Relaxed point defects in CuSBaSrF3 (P4/nmm)

Each is one defect in a periodic cell, named by the atoms that it adds and removes. Nearby atoms may have rearranged, and its site needn't be the most stable one. Unless it was free, the lattice is the bulk crystal's, which may come from another functional.

Ba in place of one S atom (Ba17Cu16F48S15Sr16, charge +3, atomic moments summing to 0.5 μB), loosely relaxed in r2SCAN:
112
Lattice="8.1907 8.1907 0 -8.1907 8.1907 0 0 0 14.8421" pbc="T T T"
Cu -1.033 5.293 0.005
Cu 3.08 5.277 0.004
Cu 1.022 7.195 0.005
Cu -1.045 9.216 0.019
Cu 3.091 9.213 0.02
Cu 1.019 11.217 0.002
Cu -2.92 11.297 -0.001
Cu -1.025 13.145 0.005
Cu 3.072 13.136 0.008
Ba 1.025 1.028 0.841
S -3.073 5.117 1.27
S 1.025 9.212 1.276
S -3.067 13.311 1.276
S 1.023 5.287 1.444
S 1.026 13.137 1.438
S -2.971 9.217 1.466
S 5.021 9.217 1.464
Ba -1.151 3.23 2.945
Ba 3.2 3.23 2.947
Ba -4.992 7.008 2.943
Ba -1.148 15.202 2.945
Ba -0.995 7.202 2.993
Ba 3.043 7.2 2.992
Ba -0.992 11.229 2.995
Ba 3.042 11.226 2.993
F -0.982 1.024 4.338
F -5.159 9.214 4.337
F 1.024 3.049 4.361
F -7.166 7.188 4.361
F -3.075 3.088 4.583
F -5.102 5.101 4.588
F -1.041 5.138 4.589
F 3.089 5.137 4.589
F 5.116 7.15 4.581
F -3.069 7.15 4.582
F 1.025 7.179 4.599
F -1.015 9.215 4.606
F 3.064 9.213 4.605
F 1.025 11.25 4.602
F -3.066 11.28 4.583
F -1.039 13.294 4.588
Sr 1.025 1.024 5.905
Sr 1.025 5.117 5.996
Sr -3.079 9.215 5.992
Sr 5.129 9.213 5.992
Sr 1.024 13.312 5.997
Sr -3.072 5.119 6.055
Sr 5.121 5.12 6.053
Sr 1.025 9.214 6.062
F -1.001 1.022 7.349
F -5.141 9.216 7.349
F 1.025 3.051 7.35
F -1.011 5.114 7.433
F 3.061 5.115 7.432
F 1.025 7.147 7.435
F -7.167 7.187 7.351
F -3.077 7.179 7.431
F 5.125 7.178 7.431
F -1.044 9.215 7.435
F 3.094 9.214 7.435
F 5.125 11.249 7.431
F -3.076 11.251 7.431
F 1.024 11.281 7.436
F -1.012 13.314 7.433
F 3.059 13.315 7.433
Sr -1.015 3.065 8.813
Sr 3.064 3.066 8.813
Sr -5.127 7.173 8.814
Sr -1.024 7.163 8.841
Sr 3.073 7.163 8.841
Sr -1.024 11.266 8.842
Sr 3.072 11.265 8.842
Sr -1.015 15.363 8.813
F -1.019 1.023 10.275
F -3.056 3.088 10.293
F 1.025 3.071 10.278
F -5.106 5.136 10.302
F -1.036 5.103 10.302
F 3.086 5.103 10.303
F 5.135 7.149 10.294
F -7.166 7.169 10.279
F -3.086 7.15 10.294
F 1.025 7.178 10.282
F -5.122 9.215 10.275
F -1.006 9.215 10.275
F 3.054 9.213 10.275
F -3.087 11.28 10.295
F 1.023 11.251 10.283
F -1.037 13.327 10.302
Ba 1.025 1.025 11.833
Ba 1.025 5.154 11.828
Ba -3.032 9.214 11.805
Ba 5.079 9.214 11.804
Ba 1.024 13.277 11.827
Ba -3.071 5.119 11.908
Ba 5.12 5.12 11.908
Ba 1.024 9.213 11.903
S -1.018 7.19 13.502
S 3.063 7.187 13.504
S -1.015 11.243 13.498
S 3.061 11.241 13.496
S -0.953 3.003 13.727
S 3 3.012 13.731
S -5.189 7.242 13.733
S -0.951 15.423 13.731
Cu -4.413 9.227 14.649
Cu 6.465 9.211 14.647
Cu 1.016 3.743 14.725
Cu 1.028 14.691 14.727
Cu -2.934 7.135 14.839
Cu 4.975 7.132 14.84
Cu 4.965 11.285 14.838

Ba in place of one S atom (Ba17Cu16F48S15Sr16, charge -1, atomic moments summing to 0.5 μB), loosely relaxed in r2SCAN:
112
Lattice="8.1907 8.1907 0 -8.1907 8.1907 0 0 0 14.8421" pbc="T T T"
Cu -1 1.302 0.234
Cu 0.651 3.015 0.209
Cu -6.824 7.235 0.213
Cu -5.178 8.966 0.21
S -3.071 5.12 1.198
S -3.069 13.311 1.167
S 1.007 5.17 1.262
S -2.974 9.191 1.271
S 1.026 9.209 1.295
S 5.025 9.234 1.271
S 1.044 13.245 1.264
Ba 1.024 1.029 2.585
Ba 6.969 6.969 2.735
Ba -4.916 11.45 2.733
Ba 3.041 7.192 2.848
Ba -0.989 11.234 2.845
Ba -1.239 3.275 2.894
Ba -4.909 6.972 2.873
Ba -0.997 7.19 2.855
Ba 3.043 11.238 2.855
F 1.034 3.053 4.511
F 3.09 5.138 4.533
F 5.094 7.147 4.534
F -7.184 7.192 4.502
F 1.031 7.168 4.528
F -5.128 9.234 4.493
F -1.018 9.221 4.528
F 3.067 9.206 4.528
F 7.172 9.201 4.494
F -3.043 11.281 4.532
F 1.018 11.259 4.529
F -1.042 13.287 4.533
F -1.036 5.191 4.601
F -3.001 7.158 4.597
F 5.04 11.275 4.605
F 3.081 13.249 4.592
Sr -3.074 5.123 6.045
Sr 1.038 5.112 5.958
Sr 5.12 5.119 5.992
Sr -3.075 9.229 5.957
Sr 1.024 9.214 5.961
Sr 5.122 9.2 5.96
Sr 1.011 13.319 5.955
Sr 1.024 1.026 6.06
F 1.03 3.071 7.424
F -1.005 5.106 7.42
F 3.071 5.111 7.415
F -3.085 7.188 7.42
F 1.036 7.165 7.392
F 5.127 7.168 7.416
F -5.119 9.22 7.418
F -1.024 9.225 7.393
F 3.072 9.203 7.394
F 7.168 9.21 7.419
F 5.133 11.244 7.421
F -3.079 11.26 7.415
F 1.014 11.264 7.391
F -1.021 13.318 7.414
F 3.051 13.325 7.419
F 1.02 15.36 7.421
Sr -1.008 7.18 8.831
Sr 3.058 11.249 8.832
Sr -1.007 3.056 8.894
Sr 3.07 3.068 8.892
Sr -5.135 7.184 8.894
Sr 3.076 7.161 8.856
Sr -1.026 11.266 8.855
Sr -1.019 15.36 8.892
F -0.991 5.139 10.225
F -3.051 7.197 10.222
F 5.101 11.231 10.225
F 3.042 13.291 10.224
F -0.995 1.011 10.319
F 1.037 3.043 10.32
F 3.08 5.121 10.284
F -7.177 7.194 10.32
F 1.03 7.163 10.268
F 5.117 7.157 10.283
F -5.146 9.226 10.319
F -1.023 9.218 10.267
F 3.075 9.209 10.268
F -3.066 11.269 10.281
F 1.02 11.262 10.268
F -1.029 13.306 10.283
Ba -3.071 5.121 11.825
Ba 1.026 5.102 11.927
Ba -3.082 9.213 11.923
Ba 1.026 9.212 11.908
Ba 5.134 9.213 11.924
Ba 1.027 13.323 11.926
Ba -3.069 13.307 11.962
Ba 1.024 1.023 12.123
S -1.158 3.204 13.3
S -4.984 7.037 13.312
S -1 7.183 13.491
S 3.046 7.189 13.492
S -0.99 11.232 13.489
S 3.055 11.241 13.492
S -5.08 11.276 13.612
S -1.044 15.333 13.616
Cu -3.051 3.056 14.739
Cu -1.018 5.113 14.748
Cu -3.092 7.195 14.741
Cu 5.064 7.264 14.747
Cu -3.003 11.166 14.749
Cu -0.932 13.242 14.75
Cu 3.055 13.317 14.747
Cu 2.983 5.176 14.752
Cu 1.006 7.185 14.828
Cu -0.984 9.191 14.832
Cu 3.033 9.234 14.833
Cu 1.048 11.236 14.827

Ba in place of one S atom (Ba17Cu16F48S15Sr16, charge -3, atomic moments summing to 0.6 μB), loosely relaxed in r2SCAN:
112
Lattice="8.1907 8.1907 0 -8.1907 8.1907 0 0 0 14.8421" pbc="T T T"
Cu -0.823 1.198 0.295
Cu 0.946 2.846 0.287
Cu -7.092 7.424 0.284
Cu -5.352 9.144 0.299
S -3.064 5.114 1.133
S 5.114 5.115 1.126
S 1.018 5.213 1.246
S -2.966 9.204 1.202
S 5.022 9.225 1.2
S 1.03 13.191 1.244
S 1.03 9.204 1.33
Ba 1.023 1.028 2.699
Ba -4.935 11.426 2.702
Ba -1.198 15.174 2.672
Ba -1.194 3.258 2.804
Ba -4.954 6.99 2.752
Ba -1.03 7.183 2.786
Ba 3.072 7.18 2.8
Ba -1.016 11.247 2.794
Ba 3.069 11.252 2.787
F 3.081 5.156 4.547
F 1.025 7.171 4.497
F 5.09 7.159 4.54
F -1.027 9.214 4.507
F 3.075 9.213 4.506
F -3.031 11.273 4.546
F 1.024 11.259 4.5
F -1.032 13.278 4.537
F -1.022 1.026 4.621
F 1.01 3.071 4.642
F -1.035 5.197 4.576
F -7.158 7.183 4.632
F -3.029 7.164 4.563
F -5.126 9.236 4.614
F 5.059 11.272 4.573
F 3.079 13.252 4.563
Sr 1.029 5.124 5.946
Sr -3.077 9.22 5.94
Sr 1.024 9.215 5.901
Sr 5.123 9.209 5.943
Sr 1.02 13.313 5.935
Sr -3.076 5.124 5.983
Sr 5.123 5.122 5.959
Sr 1.023 1.026 6.11
F -3.061 3.065 7.418
F -5.127 5.129 7.416
F -1.019 5.11 7.419
F 3.074 5.114 7.418
F -3.082 7.175 7.418
F 1.03 7.181 7.386
F 5.127 7.168 7.418
F -1.015 9.22 7.384
F 3.062 9.208 7.384
F -3.078 11.263 7.417
F 1.019 11.252 7.382
F -1.022 13.316 7.414
F 1.027 3.087 7.485
F -5.105 9.216 7.477
F 7.153 9.213 7.479
F 1.021 15.344 7.482
Sr -1.016 7.177 8.833
Sr 3.072 7.169 8.847
Sr -1.022 11.258 8.845
Sr 3.064 11.251 8.832
Sr -1.017 3.064 8.919
Sr -5.127 7.174 8.916
Sr -5.119 11.259 8.915
Sr -1.021 15.358 8.914
F -1.007 5.147 10.239
F -3.047 7.187 10.244
F 5.092 11.239 10.244
F 3.054 13.281 10.237
F -1.002 1.014 10.34
F 1.032 3.046 10.337
F 3.071 5.137 10.266
F -7.173 7.186 10.337
F 1.026 7.167 10.255
F 5.104 7.169 10.272
F -5.14 9.218 10.341
F -1.027 9.214 10.264
F 3.076 9.212 10.264
F -3.052 11.252 10.271
F 1.023 11.258 10.255
F -1.02 13.289 10.264
Ba -3.075 5.119 11.893
Ba 1.025 9.212 11.922
Ba -3.069 13.304 11.947
Ba 1.024 5.112 11.951
Ba -3.08 9.209 11.97
Ba 5.128 9.212 11.967
Ba 1.026 13.31 11.956
Ba -7.166 9.209 12.149
S -1.133 3.182 13.288
S -5.013 7.042 13.314
S 3.152 3.158 13.441
S -0.991 7.184 13.491
S 3.039 7.192 13.473
S -0.987 11.221 13.475
S 3.045 11.232 13.489
S -1.099 15.257 13.453
Cu -2.98 3.025 14.747
Cu -0.944 5.029 14.746
Cu 2.98 5.128 14.749
Cu -3.148 7.22 14.745
Cu 5.106 7.24 14.745
Cu -3.059 11.188 14.748
Cu -0.932 13.277 14.747
Cu 1.027 7.216 14.833
Cu -0.943 9.205 14.84
Cu 2.994 9.21 14.839
Cu 1.035 11.201 14.832
Cu 2.991 13.375 14.751

Ba in place of one Cu atom (Ba17Cu15F48S16Sr16, charge +1), relaxed in r2SCAN:
112
Lattice="8.1907 8.1907 0 -8.1907 8.1907 0 0 0 14.8421" pbc="T T T"
Cu -3.043 3.056 -0.001
Cu -1.074 5.134 0.004
Cu 3.092 5.155 0
Cu 1.052 7.217 0
Cu 5.119 7.196 0.009
Cu -0.956 9.24 -0.001
Cu 3.067 9.19 0
Cu -1.077 13.22 -0.001
Cu 7.107 9.203 0.098
Cu 0.431 3.156 0.321
S 1.045 5.164 1.264
S 5.142 5.189 1.316
S 1.048 9.233 1.31
S 5.072 9.249 1.323
S -3.098 5.1 1.36
S -2.858 9.39 1.423
S 1.069 13.257 1.402
S 0.672 1.264 1.712
Ba -1.012 7.216 2.91
Ba 3.067 7.198 2.912
Ba 3.054 11.233 2.94
Ba 3.047 3.189 3.013
Ba -5.126 7.136 3.017
Ba 7.122 7.192 2.951
Ba -0.997 11.31 2.974
Ba -1.163 3.173 3.113
F -3.087 7.188 4.549
F 1.02 7.182 4.536
F -5.127 9.247 4.533
F 0.994 3.146 4.609
F -5.124 5.135 4.558
F -1.051 5.233 4.63
F 3.06 5.181 4.587
F -7.173 7.179 4.557
F 5.095 7.178 4.559
F -1.024 9.232 4.561
F 3.064 9.204 4.56
F 7.114 9.238 4.617
F -3.082 11.3 4.571
F 1.04 11.271 4.575
F -1.026 13.344 4.583
F 5.008 11.289 4.658
Sr 1.017 1.05 5.982
Sr 5.116 5.141 6.005
Sr -3.092 5.156 6.037
Sr 1.022 5.166 6.027
Sr -3.073 9.235 5.985
Sr 1.021 9.213 5.984
Sr 5.094 9.206 6.017
Sr 1.022 13.318 5.998
F -1.017 1.03 7.421
F -3.056 3.081 7.424
F 1.042 3.085 7.431
F -1.031 5.129 7.435
F 3.073 5.127 7.436
F -7.153 7.184 7.411
F -3.073 7.194 7.43
F 1.027 7.188 7.435
F 5.118 7.168 7.426
F -5.121 9.227 7.425
F -1.028 9.206 7.408
F 3.061 9.196 7.419
F -3.074 11.269 7.416
F 1.031 11.263 7.399
F -1.02 13.31 7.406
F 3.061 13.318 7.42
Sr -1.001 3.071 8.821
Sr -5.109 7.174 8.843
Sr -1.006 7.17 8.847
Sr -1.015 11.245 8.802
Sr 3.086 11.223 8.807
Sr -1.015 15.362 8.802
Sr 3.091 3.091 8.864
Sr 3.074 7.169 8.862
F 1.041 11.169 10.215
F 5.145 11.18 10.233
F -0.992 13.303 10.201
F 3.104 13.262 10.208
F -1.015 1.015 10.267
F 1.036 3.073 10.296
F -0.958 5.107 10.258
F 3.104 5.142 10.294
F -3.051 7.16 10.281
F 1.031 7.159 10.3
F 5.153 7.206 10.252
F -5.102 9.212 10.318
F -0.994 9.211 10.275
F 3.088 9.204 10.298
F -3.025 11.273 10.272
F 1.026 15.341 10.27
Ba 0.967 1.01 11.801
Ba -3.02 5.02 11.786
Ba 1.043 13.185 11.769
Ba 1.068 5.137 11.939
Ba -2.98 9.231 11.853
Ba 1.056 9.188 11.923
Ba 5.119 9.193 11.925
Ba -2.981 13.385 11.863
S 3.308 3.347 13.336
S -5.085 6.781 13.312
S -1.055 3.062 13.466
S 3.105 7.193 13.533
S 3.101 11.186 13.503
S -0.935 11.274 13.505
S -1.031 7.19 13.553
S -0.936 15.417 13.602
Cu 0.997 14.691 14.541
Cu -3.056 6.695 14.552
Ba -5.321 9.178 14.823
Cu 1.06 11.258 14.836
Cu -2.944 11.377 14.832
Cu 3.093 13.093 14.839

Sr in place of one F atom (Ba16Cu16F47S16Sr17, charge +1), loosely relaxed in r2SCAN:
112
Lattice="8.1907 8.1907 0 -8.1907 8.1907 0 0 0 14.8421" pbc="T T T"
Cu -0.971 5.146 0.008
Cu 3.074 5.118 0.017
Cu 3.074 9.189 0
Cu -1.073 13.337 0.008
S 1.003 1.034 1.235
S -3.048 9.224 1.234
S -3.036 5.117 1.253
S 1.029 5.131 1.29
S 5.118 5.132 1.291
S 1.036 9.209 1.29
S 5.111 9.209 1.29
S 0.991 13.308 1.254
Ba -5.118 7.153 2.519
Ba -1.025 3.087 2.802
Ba -1.022 11.277 2.803
Ba 3.072 7.145 2.876
Ba -1.02 7.169 2.87
Ba 7.163 7.17 2.871
Ba -5.119 11.255 2.938
Ba 3.071 11.278 2.86
F 0.947 3.159 4.516
F -1.003 5.119 4.513
F 1.019 7.174 4.524
F 5.123 7.175 4.526
F -0.971 9.236 4.5
F 3.072 9.226 4.515
F 7.114 9.239 4.499
F 1.021 11.241 4.506
F 5.119 11.245 4.506
F -2.993 11.349 4.518
F -1.044 13.311 4.513
F 3.07 5.131 4.56
F -5.121 5.196 4.576
F -3.084 7.124 4.592
F 1.035 15.317 4.594
Sr -5.12 7.267 5.859
Sr -2.87 9.436 5.95
Sr 0.822 1.246 5.95
Sr -2.905 4.952 5.97
Sr 1.048 5.163 5.972
Sr 5.093 5.164 5.973
Sr 1.059 9.19 5.959
Sr 5.084 9.193 5.959
Sr 0.856 13.141 5.97
F 1.003 3.12 7.444
F -1.01 5.126 7.44
F 3.07 5.128 7.429
F -5.121 5.202 7.374
F -7.093 7.186 7.361
F -3.148 7.187 7.361
F 1.021 7.177 7.419
F 5.12 7.178 7.419
F -5.12 9.133 7.441
F -0.97 9.23 7.447
F 3.071 9.223 7.414
F 7.112 9.233 7.447
F 1.023 11.24 7.434
F 5.118 11.243 7.435
F -3.052 11.31 7.445
F -1.041 13.314 7.439
Sr -1.027 3.08 8.925
Sr 3.072 3.084 8.873
Sr -1.015 7.18 8.88
Sr 3.072 7.173 8.869
Sr 7.158 7.18 8.878
Sr -1.02 11.268 8.925
Sr 3.071 11.256 8.88
Sr -5.118 7.167 9.108
F -1.017 1.026 10.312
F -3.081 3.087 10.308
F 1.03 3.069 10.306
F -1.033 5.134 10.307
F 3.072 5.122 10.29
F -3.049 7.169 10.336
F 1.021 7.174 10.288
F 5.122 7.174 10.288
F -1.03 9.216 10.314
F 3.072 9.224 10.288
F -3.077 11.258 10.306
F 1.034 11.277 10.308
F -1.014 13.324 10.307
F 3.072 13.288 10.342
F 1.002 15.36 10.335
F -5.119 9.238 10.351
Ba 1.03 5.128 11.937
Ba 5.115 5.128 11.937
Ba 1.034 9.217 11.941
Ba 5.11 9.218 11.94
Ba 1.007 1.05 11.991
Ba -3.052 5.106 11.996
Ba -3.053 9.241 11.992
Ba 1.005 13.296 11.996
S -1.025 3.079 13.547
S 3.073 3.105 13.51
S -0.985 7.172 13.501
S 3.073 7.168 13.531
S 7.13 7.171 13.5
S 3.072 11.247 13.54
S -1.02 11.27 13.546
S -5.119 7.176 13.598
Cu 1.049 3.117 14.838
Cu -2.96 7.168 14.771
Cu 1.041 7.16 14.829
Cu 5.106 7.162 14.827
Cu -0.985 9.202 14.84
Cu 7.131 9.2 14.839
Cu -5.119 9.34 14.822
Cu 1.031 11.229 14.837
Cu 5.112 11.229 14.837
Cu -3.095 11.309 14.838
Cu 3.073 13.232 14.828
Cu 0.912 15.36 14.775

Sr in place of one F atom (Ba16Cu16F47S16Sr17, charge +3), relaxed in r2SCAN:
112
Lattice="8.1907 8.1907 0 -8.1907 8.1907 0 0 0 14.8421" pbc="T T T"
Cu -0.976 5.143 0.004
Cu 3.074 5.177 0.001
Cu 3.072 9.187 0.001
Cu 1.041 11.197 -0.001
Cu -1.072 13.335 0.004
S 1.03 1.045 1.281
S -3.049 5.106 1.253
S 1.028 5.135 1.301
S 5.118 5.135 1.302
S -3.075 9.236 1.282
S 1.024 9.21 1.313
S 5.121 9.21 1.314
S 1.001 13.298 1.253
Ba -5.118 7.104 2.381
Ba -1.028 3.087 2.811
Ba 3.074 3.176 2.768
Ba -1.018 11.276 2.811
Ba -1.019 7.197 2.861
Ba 3.072 7.172 2.884
Ba 7.163 7.197 2.865
Ba 3.071 11.241 2.871
F -6.903 7.556 4.446
F 1.082 3.039 4.498
F -1.043 5.145 4.531
F 3.071 5.111 4.518
F 1.011 7.156 4.525
F 5.134 7.157 4.527
F -3.332 7.541 4.451
F -0.928 9.239 4.515
F 3.072 9.217 4.532
F 7.07 9.245 4.515
F -3.123 11.233 4.501
F 1.024 11.23 4.53
F 5.119 11.237 4.53
F -1.007 13.331 4.53
F -5.125 5.217 4.559
Sr -5.122 7.154 5.922
Sr 0.68 1.252 6.041
Sr -2.899 4.887 6.011
Sr 1.056 5.149 5.96
Sr 5.086 5.149 5.961
Sr 1.092 9.158 5.983
Sr 5.051 9.162 5.983
Sr -2.729 9.439 6.039
Sr 0.848 13.069 6.013
F -5.12 9.369 6.756
F -7.076 7.229 7.341
F -3.169 7.226 7.344
F -1.022 5.119 7.447
F 3.072 5.12 7.395
F -5.124 5.201 7.37
F 1.025 7.141 7.419
F 5.123 7.143 7.418
F 3.073 9.208 7.438
F -1.029 13.302 7.448
F 0.971 3.132 7.47
F -0.912 9.214 7.502
F 7.051 9.221 7.504
F 1.032 11.221 7.462
F 5.109 11.231 7.461
F -3.023 11.316 7.47
Sr 3.071 3.137 8.861
Sr -0.979 7.152 8.921
Sr 3.073 7.157 8.877
Sr 7.124 7.152 8.92
Sr 3.071 11.205 8.931
Sr -1.04 3.082 8.981
Sr -1.01 11.269 8.981
Sr -5.117 7.07 9.167
F -5.118 9.219 10.181
F -1.006 1.009 10.33
F 1.047 3.066 10.311
F -1.033 5.126 10.34
F 3.071 5.115 10.288
F -3.052 7.143 10.334
F 1.033 7.161 10.301
F 5.113 7.161 10.301
F -1.041 9.2 10.33
F 3.073 9.195 10.309
F -3.096 11.259 10.311
F 1.036 11.269 10.339
F 5.107 11.269 10.339
F -1.013 13.316 10.34
F 1.008 15.333 10.333
F 3.074 13.248 10.373
Ba 5.106 5.125 11.95
Ba 1.024 1.045 11.964
Ba -3.043 5.09 12.028
Ba 1.038 5.124 11.951
Ba -3.071 9.237 11.965
Ba 1.028 9.199 11.951
Ba 5.117 9.199 11.951
Ba 0.998 13.281 12.028
S 3.074 3.112 13.55
S -0.983 7.172 13.531
S 3.072 7.172 13.548
S 7.126 7.17 13.528
S 3.071 11.219 13.539
S -1.019 3.066 13.569
S -5.119 7.168 13.636
S -1.027 11.257 13.568
Cu 1.011 3.096 14.823
Cu -2.934 7.211 14.751
Cu 1.05 7.185 14.84
Cu 5.095 7.185 14.84
Cu -0.993 9.206 14.84
Cu 7.135 9.203 14.84
Cu -5.119 9.335 14.777
Cu 5.102 11.197 14.841
Cu -3.052 11.288 14.823
Cu 3.072 13.142 14.834
Cu 0.884 15.404 14.752

Sr in place of one F atom (Ba16Cu16F47S16Sr17, charge +2, atomic moments summing to 0.3 μB), loosely relaxed in r2SCAN:
112
Lattice="8.1907 8.1907 0 -8.1907 8.1907 0 0 0 14.8421" pbc="T T T"
Cu -0.976 5.146 0.005
Cu 3.074 5.145 0.001
Cu -0.985 9.195 0
Cu 7.13 9.194 0
Cu -1.072 13.337 0.005
S 1.015 1.029 1.263
S -3.052 5.114 1.259
S 1.033 5.128 1.299
S 5.112 5.128 1.3
S -3.057 9.221 1.263
S 1.033 9.208 1.299
S 5.113 9.209 1.299
S 1.005 13.305 1.259
Ba -5.119 7.132 2.469
Ba -1.026 3.08 2.804
Ba -1.018 11.27 2.804
Ba 3.073 3.094 2.872
Ba -1.006 7.172 2.869
Ba 3.072 7.161 2.881
Ba 7.151 7.173 2.87
Ba 3.07 11.265 2.868
F 1.013 3.099 4.514
F -0.993 5.111 4.507
F 3.072 5.114 4.532
F -5.122 5.215 4.547
F 1.022 7.171 4.527
F 5.122 7.174 4.528
F -0.967 9.236 4.507
F 3.072 9.226 4.519
F 7.11 9.24 4.508
F 1.018 11.241 4.508
F 5.123 11.244 4.508
F -3.054 11.292 4.515
F -1.055 13.303 4.506
F -7.12 7.198 4.566
F -3.122 7.195 4.563
Sr -5.121 7.229 5.867
Sr 0.776 1.231 5.994
Sr -2.891 4.948 5.961
Sr 1.055 5.16 5.966
Sr 5.088 5.16 5.968
Sr 1.071 9.188 5.968
Sr 5.071 9.19 5.968
Sr -2.823 9.42 5.993
Sr 0.842 13.137 5.961
F -5.123 5.23 7.336
F -5.121 9.187 7.302
F 0.995 3.119 7.444
F -1.009 5.129 7.435
F 3.071 5.12 7.416
F -7.088 7.205 7.352
F -3.155 7.205 7.351
F 1.023 7.169 7.417
F 5.12 7.171 7.417
F 3.071 9.224 7.422
F -3.045 11.307 7.446
F 1.025 11.251 7.432
F 5.115 11.255 7.433
F -1.042 13.316 7.435
F -0.957 9.233 7.457
F 7.098 9.239 7.456
Sr -1.035 3.089 8.942
Sr 3.071 3.1 8.88
Sr -1.003 7.174 8.893
Sr 3.072 7.17 8.871
Sr 7.147 7.174 8.892
Sr -1.013 11.278 8.942
Sr 3.071 11.253 8.887
Sr -5.119 7.168 9.114
F -1.015 1.026 10.314
F -3.085 3.089 10.314
F 1.031 3.071 10.308
F -1.033 5.136 10.318
F 3.072 5.122 10.291
F -3.052 7.17 10.333
F 1.025 7.172 10.293
F 5.12 7.171 10.292
F -5.119 9.241 10.318
F -1.032 9.216 10.316
F 3.072 9.222 10.29
F -3.08 11.26 10.309
F 1.037 11.278 10.316
F -1.012 13.326 10.318
F 3.072 13.295 10.332
F 1.004 15.36 10.334
Ba 1.032 5.127 11.94
Ba 5.114 5.127 11.939
Ba 1.032 9.216 11.94
Ba 5.113 9.217 11.939
Ba 1.008 1.052 11.984
Ba -3.053 5.104 11.997
Ba -3.054 9.242 11.986
Ba 1.008 13.294 11.998
S 3.073 3.103 13.531
S -0.987 7.17 13.523
S 3.073 7.168 13.539
S 7.133 7.17 13.522
S 3.072 11.237 13.532
S -1.023 3.074 13.573
S -5.117 7.174 13.621
S -1.022 11.265 13.573
Cu 1.045 3.114 14.837
Cu -2.948 7.174 14.779
Cu 1.047 7.17 14.834
Cu 5.099 7.17 14.832
Cu 3.073 9.188 14.84
Cu -5.118 9.34 14.814
Cu 1.047 11.216 14.84
Cu 5.097 11.217 14.839
Cu -3.091 11.307 14.837
Cu 3.072 13.185 14.819
Cu 0.902 15.366 14.779

Sr in place of one S atom (Ba16Cu16F48S15Sr17, charge +2), loosely relaxed in r2SCAN:
112
Lattice="8.1907 8.1907 0 -8.1907 8.1907 0 0 0 14.8421" pbc="T T T"
Cu -0.716 1.025 0.106
Cu 1.022 2.77 0.104
Cu -7.165 7.467 0.112
Cu -5.427 9.213 0.113
S -3.069 5.117 1.138
S 5.121 5.121 1.138
S 1.023 5.063 1.295
S -3.145 9.212 1.297
S 1.023 9.218 1.262
S 5.183 9.214 1.301
S 1.025 13.381 1.289
Sr 1.023 1.027 2.843
Ba -1.285 3.335 2.796
Ba -4.85 6.902 2.798
Ba 6.896 6.899 2.799
Ba -4.854 11.524 2.798
Ba -0.989 7.206 2.883
Ba 3.033 7.209 2.883
Ba -0.986 11.222 2.881
Ba 3.034 11.224 2.883
F -0.915 1.02 4.26
F 1.028 2.965 4.259
F -7.167 7.268 4.259
F -5.22 9.214 4.262
F 1.022 7.179 4.524
F -1.015 9.215 4.526
F 3.062 9.217 4.528
F 1.025 11.252 4.523
F -1.032 5.155 4.553
F 3.081 5.16 4.553
F -3.035 7.159 4.558
F 5.08 7.16 4.556
F -3.032 11.271 4.556
F 5.085 11.269 4.554
F -1.033 13.27 4.554
F 3.081 13.273 4.555
Sr -3.071 5.118 6.038
Sr 1.025 5.146 5.968
Sr 5.119 5.121 6.037
Sr -3.044 9.215 5.974
Sr 1.023 9.215 6.001
Sr 5.095 9.214 5.972
Sr 1.024 13.283 5.971
Sr 1.026 1.025 6.099
F -1.024 1.024 7.356
F 1.024 3.075 7.355
F -1.01 5.113 7.42
F 3.059 5.116 7.42
F -3.076 7.178 7.421
F 1.024 7.158 7.408
F 5.124 7.179 7.421
F -5.117 9.216 7.356
F -1.031 9.215 7.411
F 3.08 9.214 7.41
F 5.126 11.249 7.42
F -3.076 11.251 7.42
F 1.024 11.271 7.41
F -1.011 13.315 7.42
F 3.059 13.314 7.42
F 1.023 15.356 7.354
Sr -1.034 3.083 8.867
Sr 3.082 3.084 8.865
Sr -5.109 7.156 8.864
Sr -1.022 7.167 8.869
Sr 3.071 7.168 8.868
Sr 7.157 7.155 8.866
Sr -1.024 11.263 8.868
Sr 3.072 11.261 8.868
F -1.017 1.024 10.273
F -3.064 3.079 10.307
F 1.024 3.067 10.275
F -5.11 5.127 10.308
F -1.031 5.112 10.309
F 3.08 5.112 10.309
F -7.166 7.172 10.273
F -3.078 7.159 10.306
F 1.024 7.153 10.298
F 5.127 7.157 10.307
F -5.125 9.215 10.272
F -1.038 9.215 10.297
F 3.086 9.214 10.298
F -3.079 11.272 10.307
F 1.023 11.276 10.297
F -1.032 13.318 10.309
Ba 1.025 1.023 11.911
Ba -3.071 5.12 11.947
Ba 1.025 5.098 11.921
Ba 5.118 5.119 11.948
Ba -3.094 9.214 11.914
Ba 1.024 9.214 11.904
Ba 5.141 9.213 11.915
Ba 1.025 13.332 11.92
S -1.004 7.185 13.523
S 3.051 7.183 13.526
S -1.006 11.245 13.526
S 3.05 11.245 13.524
S -1.012 3.058 13.627
S 3.054 3.056 13.63
S -5.136 7.184 13.626
S 7.184 7.187 13.628
Cu -0.94 5.195 14.786
Cu 2.993 5.192 14.796
Cu 1.022 7.136 14.834
Cu -2.998 7.258 14.757
Cu 5.045 7.259 14.761
Cu -1.055 9.21 14.821
Cu 3.101 9.214 14.824
Cu -3.001 11.162 14.755
Cu 5.039 11.163 14.757
Cu 1.024 11.292 14.83
Cu -0.941 13.24 14.78
Cu 2.993 13.239 14.786
